Relaxed structures from a DFT study of Ti at the Σ7 (21-30)[0001] symmetric tilt grain boundary in hcp Ru

They can include metastable forms and reference structures, such as a clean host or a free molecule. Learned potentials proposed many of the starting structures, and made any amorphous part.

A bicrystal and its third vector (Ru107Ti), relaxed in r2SCAN:
108
Lattice="4.2623 7.1544 -0.0066 -4.2623 7.1544 -0.0066 0 -0.0226 24.5019" pbc="T T T"
Ru 1.067 2.713 0.56
Ru -1.065 4.309 0.601
Ru 1.065 9.867 0.56
Ru -1.065 11.466 0.587
Ru -3.198 7.282 0.974
Ru 1.067 7.282 0.981
Ru -1.065 8.837 1.766
Ru 3.197 8.838 1.773
Ru 1.066 4.813 2.068
Ru 1.066 11.967 2.068
Ru -1.065 6.3 2.341
Ru 3.197 6.299 2.336
Ru 1.066 2.234 3.13
Ru 1.066 9.388 3.13
Ru -1.065 3.783 3.307
Ru -1.066 10.937 3.293
Ru -3.196 6.845 3.837
Ru 1.066 6.845 3.831
Ru -1.065 8.359 4.278
Ru 3.198 8.359 4.285
Ru 1.066 4.289 4.775
Ru 1.066 11.444 4.775
Ru -1.065 5.836 5.04
Ru 3.198 5.835 5.033
Ru -3.196 8.877 5.727
Ru 1.066 8.876 5.734
Ru -1.065 3.257 5.989
Ru -1.065 10.411 5.981
Ru -3.197 6.343 6.524
Ru 1.066 6.343 6.518
Ru -1.065 7.87 6.915
Ru 3.197 7.868 6.918
Ru 1.066 3.784 7.443
Ru 1.065 10.939 7.443
Ru -1.065 5.321 7.679
Ru -1.065 12.472 7.67
Ru -3.198 8.394 8.391
Ru 1.067 8.394 8.398
Ru -1.065 2.768 8.685
Ru -1.065 9.925 8.667
Ru -3.201 5.835 9.118
Ru 1.072 5.835 9.111
Ru -1.066 7.343 9.533
Ru 3.197 7.352 9.547
Ru 1.079 3.263 10.151
Ru 1.053 10.417 10.151
Ru -1.066 4.821 10.275
Ru -1.066 11.988 10.289
Ru -3.175 7.853 11.144
Ru 1.045 7.854 11.151
Ru -1.065 2.194 11.393
Ru -1.066 9.338 11.426
Ru 1.052 5.484 11.645
Ru -3.185 5.483 11.652
Ru 1.057 2.809 12.844
Ru -1.065 4.415 12.816
Ru 1.075 9.963 12.844
Ru -1.065 11.607 12.826
Ti 3.198 7.103 12.961
Ru -1.065 6.993 13.248
Ru -3.168 5.444 14.041
Ru 1.038 5.444 14.034
Ru -1.066 2.282 14.329
Ru -1.065 9.465 14.311
Ru -3.184 7.952 14.591
Ru 1.053 7.951 14.599
Ru -1.065 4.878 15.407
Ru -1.065 12.045 15.386
Ru 1.07 3.33 15.56
Ru 1.062 10.485 15.56
Ru -1.065 7.419 16.093
Ru 3.197 7.412 16.144
Ru 1.065 5.912 16.549
Ru -3.195 5.912 16.556
Ru -1.065 2.822 17.036
Ru -1.065 9.99 17.027
Ru -3.194 8.441 17.29
Ru 1.064 8.441 17.297
Ru -1.065 5.398 18.01
Ru 3.197 5.393 18.005
Ru 1.065 3.857 18.252
Ru 1.068 11.012 18.252
Ru -1.066 7.929 18.771
Ru 3.197 7.93 18.772
Ru -3.194 6.406 19.197
Ru 1.064 6.406 19.191
Ru -1.065 3.327 19.715
Ru -1.065 10.481 19.7
Ru 1.066 1.796 19.932
Ru 1.066 8.951 19.932
Ru -1.065 5.874 20.671
Ru 3.197 5.874 20.665
Ru 1.066 4.344 20.937
Ru 1.066 11.498 20.937
Ru -1.064 8.435 21.36
Ru 3.197 8.432 21.367
Ru -3.196 6.916 21.829
Ru 1.065 6.916 21.823
Ru -1.065 3.86 22.426
Ru -1.065 11.015 22.413
Ru 1.066 2.288 22.532
Ru 1.066 9.443 22.532
Ru 3.197 6.403 23.448
Ru -1.065 6.401 23.459
Ru 1.066 4.941 23.695
Ru 1.066 12.096 23.695
Ru -1.065 8.768 23.887
Ru 3.197 8.769 23.895
